Relaxed structures from a DFT study of the (22-45)[1-100] symmetric tilt grain boundary in hcp Hf

They can include metastable forms and reference structures, such as a clean host or a free molecule. Learned potentials proposed many of the starting structures, and made any amorphous part.

One form of the boundary (Hf86), relaxed in r2SCAN:
86
Lattice="5.54 0 0 -2.77 12.8767 0 0 0 27.0893" pbc="T T T"
Hf 0.671 7.892 0.261
Hf -0.299 4.997 0.691
Hf 0.605 2.076 0.982
Hf 2.538 11.963 1.123
Hf 3.454 8.883 1.376
Hf 2.491 5.905 1.844
Hf 3.41 3.033 2.263
Hf 2.415 0.092 2.442
Hf 0.676 9.982 2.564
Hf -0.364 6.814 3.366
Hf 0.562 3.874 3.611
Hf 5.228 0.868 3.724
Hf -2.18 10.791 3.82
Hf 2.397 7.902 4.01
Hf 3.031 5.133 5.033
Hf 2.73 2.121 5.1
Hf 0.031 9.117 5.233
Hf 0.214 12.041 5.194
Hf 0.802 6.582 6.643
Hf 3.584 7.746 6.642
Hf 2.328 10.576 6.569
Hf 0.569 0.658 6.69
Hf -0.474 3.646 6.661
Hf 3.319 0.491 7.796
Hf 2.211 3.269 7.844
Hf -0.527 10.449 7.768
Hf 3.092 5.872 8.598
Hf 1.968 8.732 8.902
Hf 2.879 11.875 9.234
Hf -0.349 2.135 9.326
Hf 0.374 5.08 9.577
Hf -0.769 7.95 9.992
Hf 2.179 0.885 10.643
Hf 0.313 10.793 10.551
Hf 2.988 3.887 10.91
Hf 2.113 6.956 11.399
Hf 3.081 9.92 11.691
Hf 4.902 0.029 11.912
Hf 0.35 2.958 12.187
Hf -0.688 5.895 12.448
Hf 0.207 8.87 12.924
Hf -0.569 11.878 13.251
Hf 3.047 2.021 13.398
Hf 2.099 4.984 13.806
Hf 3.069 7.88 14.236
Hf 2.165 10.801 14.527
Hf 0.232 0.914 14.668
Hf -0.684 3.993 14.921
Hf 0.279 6.972 15.389
Hf -0.64 9.843 15.808
Hf 0.355 12.784 15.986
Hf 2.094 2.895 16.109
Hf 3.134 6.062 16.911
Hf 2.208 9.003 17.156
Hf -2.458 12.008 17.269
Hf 4.95 2.086 17.365
Hf 0.373 4.975 17.555
Hf -0.261 7.744 18.578
Hf 0.04 10.756 18.644
Hf 2.556 0.835 18.738
Hf 2.739 3.76 18.778
Hf 0.442 2.3 20.113
Hf -0.814 5.13 20.187
Hf 1.968 6.295 20.188
Hf 3.244 9.23 20.205
Hf 2.201 12.219 20.235
Hf 3.297 2.427 21.313
Hf -0.549 12.386 21.34
Hf 0.559 9.608 21.388
Hf -0.322 7.004 22.143
Hf 0.802 4.144 22.447
Hf -0.109 1.002 22.779
Hf 3.119 10.742 22.871
Hf 2.396 7.797 23.122
Hf 3.538 4.926 23.536
Hf 2.456 2.084 24.096
Hf 0.591 11.991 24.187
Hf -0.218 8.989 24.455
Hf 0.657 5.92 24.943
Hf -0.311 2.957 25.236
Hf -2.132 12.848 25.457
Hf 2.42 9.919 25.731
Hf 3.458 6.981 25.993
Hf 2.563 4.006 26.469
Hf 3.339 0.998 26.796
Hf -0.277 10.856 26.942

One form of the boundary (Hf84), relaxed in r2SCAN:
84
Lattice="5.54 0 0 -2.77 12.8767 0 0 0 26.6697" pbc="T T T"
Hf 1.65 12.382 0.176
Hf 0.749 9.408 0.529
Hf 1.707 6.438 0.821
Hf 0.749 3.468 1.114
Hf 1.65 0.495 1.467
Hf -2.007 10.408 1.805
Hf -1.1 7.433 2.066
Hf 3.493 4.421 2.357
Hf 4.441 1.454 2.654
Hf 0.76 11.409 3.051
Hf 1.662 8.481 3.348
Hf 0.807 5.46 3.552
Hf 1.572 2.387 3.949
Hf -2.111 12.356 4.353
Hf -1.005 9.511 4.67
Hf 3.541 6.604 4.901
Hf 4.487 3.57 5.086
Hf 3.5 0.389 5.452
Hf 1.722 10.237 5.964
Hf 1.766 4.28 6.134
Hf 0.804 7.218 6.082
Hf 0.107 1.728 7.003
Hf 4.155 5.431 7.489
Hf -1.385 8.604 7.489
Hf -1.385 11.66 7.489
Hf 2.663 1.728 7.975
Hf 1.004 4.28 8.844
Hf 1.966 7.218 8.895
Hf 1.048 10.237 9.013
Hf 4.81 0.389 9.525
Hf 3.823 3.57 9.892
Hf -0.771 6.604 10.077
Hf -1.765 9.511 10.307
Hf -0.658 12.356 10.625
Hf 1.198 2.387 11.028
Hf 1.963 5.46 11.425
Hf 1.108 8.481 11.629
Hf 2.01 11.409 11.926
Hf 3.869 1.454 12.324
Hf -0.723 4.421 12.62
Hf 3.87 7.433 12.911
Hf -0.763 10.408 13.172
Hf 1.12 0.495 13.51
Hf 2.021 3.468 13.863
Hf 1.063 6.438 14.156
Hf 2.021 9.408 14.449
Hf 1.12 12.382 14.802
Hf 4.777 2.468 15.14
Hf 3.87 5.444 15.401
Hf -0.723 8.455 15.692
Hf -1.671 11.423 15.989
Hf 2.01 1.468 16.386
Hf 1.108 4.395 16.683
Hf 1.963 7.417 16.887
Hf 1.198 10.49 17.284
Hf 4.881 0.52 17.688
Hf 3.775 3.365 18.005
Hf -0.771 6.272 18.236
Hf -1.717 9.307 18.42
Hf -0.73 12.488 18.787
Hf 1.048 2.64 19.299
Hf 1.966 5.659 19.417
Hf 1.004 8.597 19.469
Hf 2.663 11.149 20.338
Hf 4.155 1.217 20.823
Hf 4.155 4.273 20.823
Hf -1.385 7.446 20.823
Hf 0.107 11.149 21.309
Hf 0.804 5.659 22.23
Hf 1.766 8.597 22.178
Hf 1.722 2.64 22.348
Hf -2.04 12.488 22.86
Hf -1.053 9.307 23.227
Hf 3.541 6.272 23.411
Hf 4.535 3.365 23.642
Hf 3.428 0.52 23.959
Hf 1.572 10.49 24.363
Hf 0.807 7.417 24.76
Hf 1.662 4.395 24.964
Hf 0.76 1.468 25.261
Hf -1.099 11.423 25.658
Hf 3.493 8.455 25.955
Hf -1.1 5.444 26.246
Hf 3.533 2.468 26.507

One form of the boundary (Hf170), relaxed in r2SCAN:
170
Lattice="11.0799 0 0 -2.77 12.8767 0 0 0 27.1754" pbc="T T T"
Hf 3.228 5.445 0.138
Hf 8.776 5.445 0.058
Hf 2.317 2.502 0.432
Hf 7.857 2.524 0.415
Hf 0.455 12.364 0.644
Hf 5.993 12.392 0.6
Hf 5.026 9.369 0.905
Hf -0.455 9.356 0.968
Hf 5.987 6.416 1.279
Hf 0.487 6.433 1.371
Hf -0.421 3.533 1.74
Hf 5.116 3.517 1.736
Hf 0.441 0.532 1.894
Hf 5.976 0.516 1.889
Hf 7.851 10.386 2.048
Hf 2.274 10.313 2.115
Hf 8.864 7.367 2.55
Hf 3.258 7.329 2.659
Hf 7.866 4.495 3.038
Hf 2.322 4.484 3.121
Hf 3.199 1.539 3.201
Hf 8.756 1.556 3.205
Hf -0.416 11.343 3.343
Hf 5.148 11.465 3.294
Hf 6.139 8.354 3.49
Hf 0.49 8.286 3.877
Hf -0.441 5.375 4.44
Hf 5.158 5.365 4.406
Hf 0.433 2.443 4.531
Hf 5.982 2.42 4.522
Hf 2.348 12.392 4.586
Hf 7.897 12.397 4.581
Hf 8.741 9.42 4.668
Hf 3.263 9.465 4.687
Hf 2.388 0.41 6.062
Hf 7.943 0.427 6.062
Hf 3.109 3.37 6.062
Hf 8.624 3.458 6.062
Hf 2.393 6.446 6.062
Hf 8.148 6.616 6.062
Hf 5.232 7.74 6.062
Hf 6.077 10.448 6.062
Hf 0.503 10.459 6.062
Hf 3.263 9.465 7.438
Hf 8.741 9.42 7.456
Hf 2.348 12.392 7.538
Hf 7.897 12.397 7.543
Hf 0.433 2.443 7.593
Hf 5.982 2.42 7.603
Hf -0.441 5.375 7.685
Hf 5.158 5.365 7.718
Hf 0.49 8.286 8.248
Hf 6.139 8.354 8.635
Hf -0.416 11.343 8.782
Hf 5.148 11.465 8.831
Hf 3.199 1.539 8.924
Hf 8.756 1.556 8.92
Hf 2.322 4.484 9.004
Hf 7.866 4.495 9.087
Hf 3.258 7.329 9.465
Hf 8.864 7.367 9.575
Hf 2.274 10.313 10.009
Hf 7.851 10.386 10.077
Hf 0.441 0.532 10.231
Hf 5.976 0.516 10.235
Hf -0.421 3.533 10.384
Hf 5.116 3.517 10.389
Hf 0.487 6.433 10.754
Hf 5.987 6.416 10.846
Hf -0.455 9.356 11.157
Hf 5.026 9.369 11.22
Hf 0.455 12.364 11.481
Hf 5.993 12.392 11.525
Hf 2.317 2.502 11.693
Hf 7.857 2.524 11.709
Hf 3.228 5.445 11.987
Hf 8.776 5.445 12.067
Hf 2.324 8.395 12.413
Hf 7.846 8.392 12.427
Hf -2.294 11.358 12.772
Hf 3.221 11.371 12.755
Hf 10.604 1.519 12.94
Hf 5.089 1.506 12.957
Hf 0.464 4.485 13.286
Hf 5.986 4.481 13.299
Hf -0.466 7.432 13.646
Hf 5.082 7.432 13.726
Hf 0.453 10.353 14.003
Hf 5.993 10.375 14.019
Hf 2.317 0.484 14.187
Hf 7.855 0.513 14.232
Hf 3.283 3.508 14.493
Hf 8.765 3.52 14.556
Hf 2.323 6.461 14.867
Hf 7.822 6.444 14.958
Hf 8.731 9.343 15.328
Hf 3.194 9.36 15.324
Hf 7.869 12.345 15.482
Hf 2.334 12.36 15.477
Hf 0.459 2.491 15.636
Hf 6.036 2.564 15.703
Hf -0.554 5.51 16.138
Hf 5.052 5.548 16.247
Hf 0.444 8.382 16.626
Hf 5.988 8.393 16.708
Hf -0.446 11.321 16.792
Hf 5.111 11.338 16.789
Hf 3.162 1.412 16.881
Hf 8.726 1.534 16.93
Hf 2.171 4.523 17.077
Hf 7.82 4.591 17.465
Hf 3.152 7.511 17.994
Hf 8.751 7.501 18.027
Hf 7.877 10.433 18.119
Hf 2.328 10.457 18.11
Hf 0.413 0.479 18.169
Hf 5.962 0.485 18.174
Hf 5.047 3.412 18.275
Hf -0.431 3.457 18.256
Hf 2.233 2.428 19.65
Hf 7.807 2.418 19.65
Hf 3.078 5.137 19.65
Hf 0.162 6.26 19.65
Hf 5.917 6.431 19.65
Hf -0.314 9.419 19.65
Hf 5.201 9.506 19.65
Hf 0.367 12.449 19.65
Hf 5.922 12.467 19.65
Hf 5.047 3.412 21.025
Hf -0.431 3.457 21.044
Hf 0.413 0.479 21.131
Hf 5.962 0.485 21.126
Hf 7.877 10.433 21.181
Hf 2.328 10.457 21.191
Hf 3.152 7.511 21.306
Hf 8.751 7.501 21.273
Hf 7.82 4.591 21.835
Hf 2.171 4.523 22.223
Hf 3.162 1.412 22.419
Hf 8.726 1.534 22.37
Hf -0.446 11.321 22.508
Hf 5.111 11.338 22.512
Hf 5.988 8.393 22.592
Hf 0.444 8.382 22.675
Hf 5.052 5.548 23.053
Hf -0.554 5.51 23.163
Hf 6.036 2.564 23.597
Hf 0.459 2.491 23.665
Hf 7.869 12.345 23.818
Hf 2.334 12.36 23.823
Hf 8.731 9.343 23.972
Hf 3.194 9.36 23.977
Hf 7.822 6.444 24.342
Hf 2.323 6.461 24.433
Hf 8.765 3.52 24.744
Hf 3.283 3.508 24.807
Hf 2.317 0.484 25.113
Hf 7.855 0.513 25.068
Hf 0.453 10.353 25.297
Hf 5.993 10.375 25.281
Hf 5.082 7.432 25.574
Hf -0.466 7.432 25.654
Hf 0.464 4.485 26.014
Hf 5.986 4.481 26.001
Hf 5.089 1.506 26.343
Hf 10.604 1.519 26.36
Hf -2.294 11.358 26.528
Hf 3.221 11.371 26.545
Hf 2.324 8.395 26.887
Hf 7.846 8.392 26.873

One form of the boundary (Hf84), relaxed in r2SCAN:
84
Lattice="5.54 0 0 -2.77 12.8767 0 0 0 26.5566" pbc="T T T"
Hf 3.224 5.01 0.192
Hf 2.312 2.056 0.491
Hf 0.45 11.884 0.686
Hf -0.467 8.831 1.021
Hf 0.461 5.941 1.478
Hf -0.524 3.029 1.78
Hf 0.481 0.06 1.974
Hf 2.304 9.839 2.24
Hf 3.164 6.805 2.925
Hf 2.307 3.847 3.069
Hf 3.212 0.876 3.252
Hf -0.446 10.824 3.299
Hf 0.529 7.998 3.933
Hf -0.232 5.099 4.444
Hf 0.12 2.112 4.564
Hf 2.604 11.905 4.643
Hf 3.357 8.923 5.003
Hf 0.436 10.547 5.951
Hf 2.141 0.613 6.109
Hf 3.239 3.572 6.058
Hf 2.041 6.45 6.135
Hf -0.729 6.45 7.127
Hf 4.911 0.613 7.153
Hf 0.469 3.572 7.205
Hf 3.206 10.547 7.311
Hf 0.587 8.923 8.259
Hf -0.166 11.905 8.619
Hf 2.89 2.112 8.699
Hf 2.538 5.099 8.819
Hf 3.299 7.998 9.33
Hf 0.442 0.876 10.01
Hf 2.324 10.824 9.963
Hf -0.463 3.847 10.194
Hf 0.394 6.805 10.337
Hf -0.466 9.839 11.022
Hf 3.251 0.06 11.289
Hf 2.246 3.029 11.482
Hf 3.231 5.941 11.785
Hf 2.302 8.831 12.241
Hf -2.32 11.884 12.577
Hf 5.082 2.056 12.772
Hf 0.454 5.01 13.07
Hf -0.454 7.867 13.471
Hf 0.458 10.82 13.769
Hf 2.32 0.993 13.964
Hf 3.237 4.045 14.299
Hf 2.309 6.936 14.756
Hf 3.294 9.848 15.058
Hf 2.289 12.817 15.252
Hf 0.466 3.038 15.519
Hf -0.394 6.071 16.204
Hf 0.463 9.03 16.347
Hf -0.442 12 16.53
Hf 3.216 2.053 16.578
Hf 2.241 4.879 17.211
Hf 3.002 7.778 17.722
Hf 2.65 10.765 17.842
Hf 0.166 0.972 17.922
Hf -0.587 3.954 18.282
Hf 2.334 2.33 19.229
Hf -0.469 9.305 19.336
Hf 0.729 6.426 19.414
Hf 0.629 12.264 19.387
Hf 3.499 6.426 20.405
Hf -2.141 12.264 20.432
Hf 2.301 9.305 20.483
Hf -0.436 2.33 20.59
Hf 2.183 3.954 21.538
Hf 2.936 0.972 21.897
Hf -0.12 10.765 21.977
Hf 0.232 7.778 22.097
Hf -0.529 4.879 22.608
Hf 0.446 2.053 23.241
Hf 2.328 12 23.289
Hf 3.233 9.03 23.472
Hf 2.376 6.071 23.615
Hf 3.236 3.038 24.3
Hf -0.481 12.817 24.567
Hf 0.524 9.848 24.761
Hf -0.461 6.936 25.063
Hf 0.467 4.045 25.52
Hf 5.09 0.993 25.855
Hf -2.312 10.82 26.05
Hf 2.316 7.867 26.348

The cleaved cell (Hf86, net moment 4.2 μB), relaxed in r2SCAN:
86
Lattice="5.54 0 0 -2.77 12.8767 0 0 0 40.0893" pbc="T T F"
Hf 3.099 5.889 6.888
Hf 2.135 8.772 7.198
Hf -2.516 11.824 7.469
Hf 4.914 1.992 7.732
Hf 0.295 5.071 8.032
Hf -0.739 7.946 8.286
Hf 0.34 10.873 8.56
Hf 2.061 0.956 8.836
Hf 3.09 3.922 9.125
Hf 2.111 6.916 9.54
Hf 3.023 9.954 9.841
Hf 4.886 0.072 10.076
Hf 0.323 3.054 10.389
Hf -0.674 5.987 10.753
Hf 0.245 8.934 11.113
Hf -0.571 11.871 11.362
Hf 3.01 2.005 11.605
Hf 2.12 5.032 12.071
Hf 3.041 7.943 12.403
Hf 2.163 10.85 12.708
Hf 0.253 0.94 12.848
Hf -0.704 4.01 13.154
Hf 0.263 7.029 13.629
Hf -0.649 9.906 13.985
Hf 0.331 12.842 14.136
Hf 2.08 2.937 14.319
Hf 3.123 6.093 15.083
Hf 2.215 9.037 15.355
Hf -2.483 12.033 15.464
Hf 4.944 2.106 15.565
Hf 0.363 5.006 15.769
Hf -0.263 7.77 16.801
Hf 0.029 10.775 16.843
Hf 2.554 0.85 16.921
Hf 2.742 3.792 16.977
Hf 0.452 2.307 18.311
Hf -0.8 5.135 18.391
Hf 1.978 6.314 18.414
Hf 3.229 9.255 18.419
Hf 2.189 12.236 18.431
Hf 3.297 2.452 19.496
Hf -0.561 12.422 19.535
Hf 0.54 9.645 19.605
Hf -0.337 7.034 20.327
Hf 0.765 4.153 20.664
Hf -0.134 1.014 20.98
Hf 3.109 10.775 21.081
Hf 2.379 7.843 21.356
Hf 3.511 4.963 21.722
Hf 2.433 2.093 22.27
Hf 0.567 11.999 22.389
Hf -0.259 9.019 22.661
Hf 0.607 5.969 23.133
Hf -0.329 2.981 23.416
Hf -2.153 12.856 23.675
Hf 2.418 9.942 23.96
Hf 3.424 7.013 24.238
Hf 2.521 4.038 24.628
Hf 3.359 1.006 24.969
Hf -0.302 10.905 25.209
Hf 0.618 7.965 25.536
Hf -0.318 5.03 25.926
Hf 0.634 2.053 26.208
Hf 2.484 11.939 26.49
Hf 3.379 8.936 26.784
Hf 2.457 5.974 27.107
Hf 3.392 3.012 27.433
Hf 2.467 0.048 27.749
Hf 0.592 9.958 28.038
Hf -0.264 6.981 28.402
Hf 0.594 4 28.739
Hf 5.245 1.037 28.992
Hf -2.126 10.946 29.283
Hf 2.439 8.03 29.64
Hf 3.407 5.071 29.965
Hf 2.489 2.067 30.254
Hf 0.612 11.885 30.551
Hf -0.352 8.901 30.934
Hf 0.687 5.955 31.232
Hf -0.381 2.995 31.539
Hf 0.699 0.037 31.797
Hf 2.451 10.021 31.999
Hf 3.379 6.977 32.318
Hf 2.481 3.945 32.592
Hf 3.365 0.885 32.892
Hf -0.343 10.856 33.201

The cleaved cell (Hf86, net moment 2.6 μB), relaxed in r2SCAN:
86
Lattice="5.54 0 0 -2.77 12.8767 0 0 0 40.0893" pbc="T T F"
Hf 3.133 1.885 6.587
Hf 2.195 4.795 6.901
Hf 3.085 7.85 7.197
Hf 2.184 10.875 7.47
Hf 0.344 1.046 7.786
Hf -0.679 3.944 7.974
Hf 0.402 6.903 8.259
Hf -0.67 9.859 8.569
Hf 0.379 12.808 8.851
Hf 2.177 2.917 9.238
Hf 3.087 5.971 9.544
Hf 2.16 8.968 9.825
Hf -2.427 11.931 10.146
Hf 4.909 1.988 10.488
Hf 0.324 4.958 10.769
Hf -0.569 7.907 11.076
Hf 0.289 10.86 11.407
Hf 2.205 0.974 11.727
Hf 3.078 3.973 12.052
Hf 2.157 6.939 12.379
Hf 3.102 9.868 12.679
Hf 2.171 12.821 12.984
Hf 0.355 2.959 13.27
Hf -0.594 5.953 13.567
Hf 0.304 8.92 13.939
Hf -0.571 11.863 14.228
Hf 3.105 1.995 14.481
Hf 2.14 4.997 14.912
Hf 3.096 7.91 15.244
Hf 2.23 10.824 15.543
Hf 0.298 0.931 15.715
Hf -0.651 4.009 15.991
Hf 0.312 6.993 16.455
Hf -0.596 9.85 16.847
Hf 0.39 12.777 17.006
Hf 2.139 2.886 17.185
Hf 3.182 6.076 17.95
Hf 2.258 9.018 18.195
Hf -2.416 12.011 18.315
Hf 4.98 2.09 18.417
Hf 0.423 4.984 18.601
Hf -0.202 7.747 19.649
Hf 0.071 10.754 19.689
Hf 2.598 0.838 19.771
Hf 2.784 3.774 19.83
Hf 0.49 2.287 21.164
Hf -0.752 5.116 21.218
Hf 2.021 6.276 21.286
Hf 3.27 9.224 21.267
Hf 2.234 12.213 21.276
Hf 3.334 2.442 22.356
Hf 0.579 9.621 22.445
Hf -0.516 12.399 22.376
Hf -0.314 7.003 23.17
Hf 0.753 4.114 23.526
Hf -0.09 0.988 23.837
Hf 3.134 10.768 23.917
Hf 2.402 7.833 24.22
Hf 3.504 4.96 24.591
Hf 2.466 2.097 25.132
Hf 0.584 12.007 25.235
Hf -0.242 9.012 25.482
Hf 0.627 5.946 25.974
Hf -0.311 2.969 26.287
Hf -2.119 12.861 26.548
Hf 2.447 9.937 26.801
Hf 3.429 7.005 27.073
Hf 2.531 3.99 27.541
Hf 3.378 1.001 27.839
Hf -0.277 10.912 28.018
Hf 0.644 7.965 28.335
Hf -0.331 5.028 28.79
Hf 0.598 2.083 29.153
Hf 2.55 11.944 29.324
Hf 3.398 8.859 29.619
Hf 2.441 5.936 30.018
Hf 3.473 3.053 30.385
Hf 2.46 0.065 30.564
Hf 0.664 9.951 30.841
Hf -0.273 7.066 31.168
Hf 0.639 4.037 31.459
Hf -0.179 0.834 31.807
Hf -2.055 10.83 32.114
Hf 2.45 7.979 32.357
Hf 0.533 11.84 33.145
Hf -0.186 8.967 33.503
